Relaxed crystal structures

Ti2In (P63/mmc), relaxed in PBEsol:
{"group": "P6_3/mmc", "cell": {"a": 4.699, "c": 5.613}, "sites": [["Ti", "2a", 0, 0, 0], ["Ti", "2d", "1/3", "2/3", 0.75], ["In", "2c", "1/3", "2/3", 0.25]]}
